Crystal record: Ca3SeTe2 (P-6m2)

The formula and the starting structure were drawn at random, so another structure may well be more stable.

How was it computed?
Structure relaxed by PBEsol in the program Quantum ESPRESSO. Also run on that structure: G0W0@PBE (ABINIT). Relaxed separately: the machine-learned potential PET-OMat-S.

Computing times, on virtual CPUs of a shared server
Method | k-points | One run
PBEsol (Quantum ESPRESSO) | 7×7×2 | 2.3 min on 1 CPU
HSE06@PBE (GPAW) | 4×4×1 | not given
G0W0@PBE (ABINIT) | 3×3×1 | not given
PET-OMat-S | n/a | under 1 s on 1 CPU
One run is the wall time to compute the 6-atom cell from scratch, at fixed geometry with those k-points, plus any analysis of its bands, orbitals and charges, which differs between methods.

The G0W0@PBE k-mesh misses a band edge, which was reached by a step of 0.51 eV along the PBEsol bands. Spin-orbit coupling is left out of the properties listed below, though the crystal holds Te.

Where are the atoms?
data_Ca3SeTe2
_symmetry_space_group_name_H-M 'P-6m2'
_symmetry_Int_Tables_number 187
_cell_length_a 4.273
_cell_length_b 4.273
_cell_length_c 11.174
_cell_angle_alpha 90
_cell_angle_beta 90
_cell_angle_gamma 120
loop_
_atom_site_label
_atom_site_fract_x
_atom_site_fract_y
_atom_site_fract_z
Ca1 0.3333 0.6667 0.1561
Ca2 0 0 0.5
Se1 0 0 0
Te1 0.6667 0.3333 0.3252

What does the calculation predict?
Property | Method and value
Band gap (eV) | PBEsol gives 1.44, G0W0@PBE gives 2.80
Formation energy (eV/atom) | PBEsol gives −1.697, PET-OMat-S gives −1.692
Volume per atom (Å³) | PBEsol gives 29.44, PET-OMat-S gives 30.97
Bulk modulus (GPa) | PBEsol gives 43, PET-OMat-S gives 39
Harmonic-mean electron mass (m_e) | PBEsol gives 0.459
Harmonic-mean hole mass (m_e) | PBEsol gives 0.43

In PBEsol the gap is indirect; the valence edge is mainly Te p; the conduction edge is mainly Ca d. GLLB-SC in the program GPAW has no result, as it didn't converge within the allowed steps.

What is known of its stability?
At 0 K, PBEsol finds no imaginary vibration at the zone centre.